Relaxed structures: V3Al on amorphous SiO2

The learned potential PET-MAD made the oxide and the electrode by melting and quenching. DFT then relaxed the atoms toward forces of 0.1 eV/Å.

A periodic stack of oxide and electrode (Al21O68Si34V63), relaxed in r2SCAN:
186
Lattice="10.5 0 0 0 10.5 0 0 0 25.0665" pbc="T T T"
Si 6.673 5.155 0.338
O 9.009 2.954 0.518
Si 3.907 6.255 0.486
O 3.015 4.916 0.796
Si 4.081 0.56 0.914
O 5.413 5.93 0.931
O 5.429 10.126 0.854
Si 0.382 7.469 0.97
O 9.262 7.61 1.045
O 7.959 0.042 1.057
O 0.665 5.877 1.08
O 2.828 10.078 1.179
O 0.935 3.211 1.35
O 7.873 5.294 1.43
O 3.426 7.452 1.436
Si 1.619 4.683 1.587
Si 9.938 2.74 1.822
O 4.191 1.688 2.084
Si 8.489 6.634 2.081
O 1.132 8.329 2.135
Si 2.704 8.74 2.065
O 9.771 1.221 2.405
Si 8.324 0.451 2.582
O 7.251 7.379 2.786
O 9.453 3.724 3.018
O 1.758 4.759 3.203
O 9.621 6.473 3.232
O 7.264 1.419 3.273
O 3.454 9.13 3.437
O 8.307 9.636 3.541
Si 4.391 2.141 3.651
O 5.628 3.185 3.955
Si 7.406 8.383 4.03
O 2.965 2.671 4.228
Si 1.928 3.859 4.542
O 5.88 8.525 4.524
O 5.035 0.952 4.582
Si 9.459 3.689 4.625
Si 6.638 2.024 4.705
Si 4.247 8.559 4.718
Si 9.701 6.622 4.83
O 0.479 3.151 5.053
O 3.44 7.169 5.066
O 8.261 2.749 5.16
O 8.462 7.719 5.196
O 9.262 5.139 5.327
O 0.684 7.008 5.325
O 2.335 4.916 5.675
Si 2.185 6.532 5.971
O 4.055 9.492 6.024
V 5.406 0.67 6.598
V 7.86 1.964 7.067
V 10.49 2.005 7.12
Al 5.755 3.518 7.239
V 8.29 8.462 7.25
Al 6.971 5.9 7.377
Al 3.535 8.595 7.494
Al 3.607 2.257 7.964
Al 1.736 10.414 8.142
V 7.189 0.011 8.248
V 4.48 5.686 8.209
V 6.115 8.273 8.221
V 10.322 8.151 8.408
Al 2.115 6.638 8.529
V 1.039 2.22 8.719
Al 10.22 4.422 8.718
V 9.62 10.327 8.743
V 4.407 10.454 9.141
V 8.728 6.53 9.196
V 6.163 1.778 9.288
V 7.424 4.121 9.298
V 8.992 2.14 9.4
V 2.431 4.201 9.55
V 4.932 3.813 9.83
V 4.154 8.106 9.859
Al 6.211 6.387 10.004
V 7.781 8.573 9.957
V 1.712 8.76 10.132
V 2.932 1.522 10.479
V 0.46 6.389 10.472
V 3.674 5.928 10.702
Al 0.4 0.479 10.911
V 0.76 3.074 10.925
V 5.873 9.881 10.94
V 8.096 0.529 11.065
V 9.257 4.498 11.226
V 9.787 8.569 11.191
V 7.128 2.907 11.473
V 5.013 1.462 11.747
V 8.115 6.503 11.938
V 3.475 9.794 12.047
V 6.048 5.003 12.107
V 3.853 3.457 12.16
V 2.252 7.505 12.211
V 5.24 7.583 12.178
Al 1.769 4.929 12.255
V 9.519 2.145 12.407
V 7.383 8.944 12.642
V 1.836 1.589 12.853
V 0.929 9.26 12.949
V 10.337 6.415 12.993
V 9.419 0.076 13.428
V 7.092 1.205 13.39
V 4.012 5.7 13.365
V 8.082 4.234 13.562
V 0.103 3.712 13.794
V 5.302 9.755 13.998
V 9.072 8.227 14.069
Al 4.238 1.605 14.223
V 5.674 3.707 14.189
V 3.693 7.856 14.302
V 6.59 6.741 14.373
V 2.759 3.708 14.583
Al 2.587 10.168 14.585
V 1.723 5.972 14.73
V 0.574 1.425 14.953
V 8.733 2.405 15.113
V 9.229 5.744 15.093
V 0.641 8.082 15.215
V 7.295 9.638 15.184
V 4.539 5.596 15.701
Al 6.371 1.464 15.922
Al 7.063 4.686 16.131
Al 9.597 10.09 16.138
V 2.56 1.919 16.27
Al 0.378 3.759 16.325
V 8.157 7.417 16.283
Al 5.461 8.163 16.289
V 4.263 0.029 16.466
V 4.46 3.062 16.5
Al 2.802 7.538 16.776
Al 1.668 9.98 16.998
Al 2.592 4.747 17.148
Al 0.278 6.325 17.09
O 7.592 10.225 19.323
O 9.474 1.61 19.569
O 1.852 1.901 19.754
O 6.76 7.393 19.774
O 7.034 2.403 20.026
O 4.479 2.639 19.972
Si 8.019 1.117 20.145
Si 7.144 8.912 20.222
O 1.444 5.792 20.3
Si 0.329 1.974 20.38
O 5.921 4.863 20.413
Si 5.817 3.254 20.682
Si 3.13 2.21 20.753
O 0.161 3.49 21.005
Si 6.555 6.254 20.985
O 6.111 9.601 21.325
Si 1.384 4.501 21.364
O 8.314 8.729 21.39
O 0.399 0.821 21.49
O 3.189 7.376 21.549
O 2.677 3.551 21.562
O 7.984 5.797 21.637
Si 1.692 6.817 21.583
O 8.039 0.752 21.762
O 3.476 1.004 21.785
O 0.736 8.069 21.922
O 5.64 7.016 22.105
O 5.652 3.017 22.299
Si 7.46 9.811 22.302
O 1.42 5.556 22.631
Si 4.269 7.654 22.719
Si 0.361 0.613 23.067
O 8.031 2.975 23.146
O 4.106 9.239 23.142
Si 3.357 0.197 23.19
Si 8.552 5.878 23.16
Si 10.429 8.322 23.311
O 9.229 7.292 23.397
O 9.874 9.861 23.407
O 1.786 0.035 23.518
Si 6.519 2.758 23.64
O 9.634 4.739 23.649
O 10.487 2.055 23.705
O 7.169 9.44 23.845
Si 9.361 3.18 24.015
O 3.891 6.756 24.019
O 7.23 5.857 24.076
O 6.463 1.274 24.211
O 3.871 1.104 24.456
O 0.878 8.029 24.6
O 6.178 3.689 24.926
Si 6.763 10.449 25.061

A periodic stack of oxide and electrode (Al21O68Si34V63), relaxed in r2SCAN:
186
Lattice="10.5 0 0 0 10.5 0 0 0 27.1716" pbc="T T T"
O 4.357 2.796 0.018
O 0.174 5.625 -0.002
Si 7.261 9.062 0.261
O 1.935 7.493 0.525
O 6.744 7.534 0.46
O 5.205 5.306 0.606
Si 3.228 8.422 0.823
Si 4.976 3.784 1.107
O 9.036 3.962 1.232
Si 10.442 4.766 1.339
Si 5.706 6.662 1.339
O 6.429 3.203 1.47
O 1.25 3.824 1.505
O 4.383 7.568 1.577
O 7.683 9.692 1.686
O 2.913 9.691 1.761
Si 7.896 3.228 2.125
O 8.357 1.706 2.291
O 3.865 3.745 2.295
O 2.194 1.619 2.439
Si 2.337 3.224 2.535
O 10.321 5.727 2.628
O 6.481 6.213 2.697
Si 8.285 0.19 2.793
Si 2.699 0.191 2.991
O 9.787 10.224 3.11
O 7.713 3.995 3.551
O 4.041 0.502 3.86
O 1.977 3.735 4.018
Si 7.186 5.474 3.959
O 0.04 7.899 4.006
O 1.682 9.981 4.028
Si 10.086 6.37 4.081
O 7.429 0.146 4.165
Si 0.172 9.469 4.217
O 8.504 6.274 4.477
O 4.911 7.69 4.636
O 6.01 5.343 5.106
O 0.587 5.671 5.147
O 0.159 1.857 5.292
Si 1.88 4.726 5.282
O 3.296 5.536 5.37
Si 4.719 6.26 5.432
Si 4.122 0.672 5.474
Si 6.996 0.283 5.708
O 10.161 9.812 5.727
O 5.641 1.197 5.8
O 2.881 1.555 6.002
Si 5.116 8.572 6.021
O 3.976 9.692 6.139
O 6.566 9.271 6.19
Si 9.911 0.79 6.32
Si 1.423 2.16 6.343
O 8.285 0.897 6.569
O 1.641 3.741 6.555
O 4.824 7.146 6.899
O 0.556 1.251 7.49
Al 3.869 7.258 8.632
V 6.047 3.801 8.961
V 7.843 1.71 9.122
Al 8.957 7.705 9.081
Al 3.092 9.642 9.286
V 8.835 3.225 9.361
V 1.271 7.73 9.381
Al 5.219 1.211 9.501
Al 2.413 5.253 9.46
Al 10.287 5.468 9.511
V 0.608 1.315 9.655
V 6.2 7.918 9.914
V 7.61 5.652 10.203
Al 5.018 5.638 10.495
V 3.902 3.358 10.595
V 0.868 3.041 10.705
Al 9.963 9.706 10.657
V 2.874 1.192 10.84
V 6.774 3.42 11.005
Al 7.136 10.261 10.99
V 3.103 7.432 11.153
V 9.067 1.625 11.411
V 0.346 7.319 11.385
Al 4.615 9.698 11.488
Al 8.266 7.782 11.617
V 9.215 4.649 11.799
V 1.959 9.441 11.823
V 1.306 4.997 11.911
V 5.305 1.734 12.132
V 5.685 7.464 12.138
V 0.81 0.793 12.528
V 2.804 3.074 12.726
V 5.166 4.283 12.839
V 7.258 5.654 12.976
V 3.359 5.883 12.987
V 3.4 0.575 13.308
V 7.443 2.823 13.287
V 10.029 9.235 13.306
V 8.124 0.329 13.385
Al 10.315 2.933 13.354
V 1.523 7.42 13.603
Al 9.627 6.558 13.709
V 3.767 8.638 13.901
Al 7.38 8.257 13.984
V 5.854 10.385 14.055
V 5.279 6.686 14.541
V 4.908 2.25 14.643
V 1.215 4.793 14.603
V 1.619 9.771 14.734
Al 1.89 2.027 14.786
V 8.862 4.413 14.807
V 3.703 4.487 15.022
V 6.371 4.391 15.081
Al 10.081 0.737 15.154
V 7.837 2.12 15.548
V 2.708 6.801 15.713
V 10.014 8.296 15.733
V 8.078 9.859 15.77
V 3.784 0.337 15.926
V 7.729 6.663 15.973
V 10.484 3.118 16.348
V 10.353 5.908 16.305
V 5.337 8.486 16.343
V 3.154 2.884 16.795
V 5.053 5.556 16.857
V 2.576 9.127 16.93
Al 6.194 0.595 16.959
V 5.601 3.133 17.009
V 1.364 1.046 17.1
V 7.917 4.436 17.067
V 1.985 5.121 17.391
V 8.953 1.479 17.453
V 10.306 9.701 17.619
V 7.7 9.005 17.995
V 6.369 7.072 18.097
V 3.738 1.398 18.247
V 9.047 6.944 18.205
V 0.908 7.465 18.202
Al 3.565 7.037 18.342
V 4.696 9.4 18.258
Al 10.175 4.425 18.464
V 1.675 2.845 18.874
Al 3.981 4.192 18.903
Al 1.824 10.106 19.224
O 8.863 5.25 19.526
Si 9.621 8.991 19.756
O 10.217 7.294 20.046
O 2.304 0.156 20.844
Si 9.504 6.02 20.807
O 1.053 2.585 20.969
O 0.189 5.123 21.448
O 9.699 9.309 21.388
Si 1.744 1.273 21.799
O 9.143 3.076 21.924
Si 0.154 3.594 21.934
O 8.442 6.403 21.945
O 6.56 2.806 22.439
O 8.344 0.663 22.581
O 0.515 0.715 22.716
O 2.826 2.064 22.738
Si 9.699 10.264 22.658
Si 8.063 2.215 22.76
O 6.213 7.39 22.878
O 3.426 7.411 23.233
Si 7.524 6.513 23.263
O 0.802 3.546 23.42
O 3.139 4.734 23.418
Si 2.384 3.316 23.686
O 6.972 5.1 23.797
Si 4.948 7.668 23.838
Si 6.603 3.55 23.921
O 9.638 9.455 24.042
O 7.97 2.716 24.341
Si 3.243 6.113 24.26
O 8.363 7.193 24.468
O 5.219 9.114 24.481
O 5.313 3.262 24.817
O 4.721 6.435 24.935
Si 9.259 8.361 25.142
O 2.725 2.893 25.202
O 4.336 0.847 25.446
O 2.088 6.138 25.381
Si 4.206 2.428 25.648
O 0.141 7.797 25.737
Si 4.827 9.88 25.842
O 8.467 9.041 26.377
Si 1.098 6.769 26.499
O 3.677 9.003 26.557
O 6.079 9.998 26.851

A periodic stack of oxide and electrode (Al21O68Si34V63), relaxed in r2SCAN:
186
Lattice="10.5 0 0 0 10.5 0 0 0 27.82" pbc="T T T"
O 4.919 1.519 0.27
Si 9.111 7.406 0.8
O 2.828 0.234 1.065
O 7.679 8.101 1.097
Si 6.191 8.712 1.108
O 10.203 8.458 1.321
O 9.492 6.008 1.538
Si 5.35 1.185 1.79
O 6.027 10.212 1.81
O 5.381 7.596 1.957
O 0.666 0.161 2.151
O 5.999 2.51 2.549
O 1.578 5.714 2.531
Si 2.208 0.608 2.573
Si 10.216 9.469 2.559
Si 10.476 5.438 2.698
O 3.976 1.462 2.789
O 10.306 3.843 2.781
O 3.771 4.182 2.811
O 8.708 9.962 2.985
O 1.628 1.988 3.329
Si 4.599 2.924 3.363
Si 2.81 5.322 3.521
Si 5.255 7.127 3.48
O 2.759 9.968 3.647
O 3.747 6.628 3.707
Si 0.196 2.645 3.808
O 9.317 1.788 3.868
O 0.308 8.777 3.902
O 6.277 5.989 4.099
O 10.011 6.152 4.071
Si 8.547 0.444 4.277
O 5.602 8.43 4.397
O 6.972 0.641 4.668
O 4.673 3.051 4.961
O 2.32 4.826 4.964
Si 3.018 9.912 5.239
O 0.423 3.142 5.316
Si 0.136 9.27 5.435
O 4.266 0.481 5.496
O 9.353 10.265 5.527
Si 9.823 6.4 5.633
Si 6.718 5.868 5.675
Si 5.866 0.561 5.857
O 8.259 6.176 5.935
O 1.52 10.002 5.906
Si 5.251 8.37 5.987
O 3.646 8.59 5.998
Si 1.407 4.132 6.205
O 10.243 7.88 6.194
O 6.356 4.438 6.285
Si 5.275 3.266 6.464
O 0.27 5.419 6.491
O 5.848 6.977 6.543
O 6.11 9.626 6.643
O 6.086 1.869 6.788
O 4.283 3.418 7.739
Al 3.285 6.436 8.435
Al 0.138 1.459 8.501
V 0.923 5.464 8.458
V 2.213 3.499 8.563
Al 9.612 7.824 8.693
V 6.846 9.302 8.686
Al 9.511 3.779 8.966
V 8.499 10.175 9.13
V 5.885 7.006 9.172
V 4.572 2.046 9.258
V 7.208 2.456 9.307
V 4.889 4.749 9.564
V 3.935 9.448 9.619
V 7.673 5.412 9.817
Al 1.563 7.695 9.867
Al 2.183 1.114 10.104
V 0.138 9.865 10.256
V 6.564 0.633 10.457
V 10.14 5.957 10.548
V 2.226 5.241 10.735
Al 8.112 7.959 10.711
Al 9.253 1.688 10.771
V 0.829 3.289 10.768
V 4.002 7.155 10.843
V 5.674 9.024 11.125
V 3.46 3.223 11.206
V 5.959 3.481 11.173
V 4.329 0.908 11.548
V 8.555 4.123 11.484
V 2.54 9.37 11.578
V 6.398 6.327 11.797
V 10.459 8.197 12.083
Al 8.579 10.171 12.102
V 0.624 0.377 12.443
V 7.218 2.039 12.471
V 2.075 6.855 12.57
V 4.43 5.32 12.672
Al 0.356 4.795 12.809
V 8.762 6.469 12.864
V 1.908 2.298 12.991
V 4.46 8.179 13.063
V 9.624 2.42 13.349
V 6.785 4.479 13.427
V 7.364 8.344 13.403
Al 5.906 10.479 13.448
V 4.766 2.513 13.503
V 2.681 4.445 13.84
V 3.314 0.315 13.868
V 2.017 8.793 14.199
V 9.809 8.996 14.341
V 8.402 0.512 14.614
V 6.253 6.616 14.585
Al 9.016 4.622 14.729
V 0.741 6.54 14.845
V 3.504 6.605 14.823
V 0.752 0.854 14.892
Al 6.928 2.614 15.058
V 4.965 4.38 15.333
V 4.605 8.856 15.262
V 0.789 3.696 15.371
Al 3.02 2.451 15.619
V 8.897 7.033 15.604
V 5.165 0.916 15.832
V 9.202 2.349 16.139
Al 7.136 8.96 16.069
V 2.85 10.39 16.325
V 0.666 8.961 16.547
V 7.168 4.821 16.595
V 2.593 5.246 16.568
V 9.427 10.275 16.698
V 2.554 7.817 16.835
Al 5.063 6.693 16.998
V 0.915 1.478 17.118
V 9.715 4.253 17.249
V 7.112 0.804 17.503
Al 0.3 6.525 17.591
V 6.845 2.756 17.651
V 4.24 1.671 17.84
Al 4.919 9.534 17.76
V 7.888 6.753 17.934
Al 4.702 4.275 18.031
V 8.798 8.371 18.114
Al 1.929 3.482 18.241
Al 9.245 1.818 18.616
O 9.121 8.774 20.198
O 1.545 8.011 20.846
O 7.09 7.231 21.029
Si 0.095 8.682 21.081
O 4.327 7.765 21.267
O 0.38 10.247 21.339
O 2.734 5.763 21.538
Si 8.248 8.261 21.543
O 5.308 5.338 21.732
Si 2.777 7.374 21.695
Si 5.656 6.933 21.781
O 9.713 7.87 22.239
O 1.065 2.074 22.284
O 3.349 3.435 22.437
Si 3.865 4.959 22.396
O 7.503 9.235 22.624
Si 0.555 0.597 22.68
Si 1.94 3.101 23.179
O 5.905 7.366 23.33
O 2.588 7.69 23.292
O 1.09 4.449 23.544
O 9.747 0.534 23.701
O 1.492 10.316 23.805
O 3.935 5.559 23.918
Si 6.827 8.54 23.959
O 2.281 2.387 24.584
Si 3.146 6.83 24.571
O 7.999 7.862 24.829
O 10.012 6.133 24.886
O 5.891 9.469 24.903
Si 0.228 10.37 24.874
Si 0.781 5.123 25.005
O 10.324 8.905 25.417
O 1.978 6.129 25.455
Si 9.426 7.528 25.499
O 3.97 7.797 25.572
O 0.478 1.026 26.003
Si 1.436 2.366 25.964
O 0.671 3.825 26.031
Si 4.792 9.104 26.065
O 3.781 10.342 26.392
O 9.213 7.183 27.048
O 2.537 2.151 27.124
O 5.601 8.777 27.432
Si 3.48 0.918 27.579
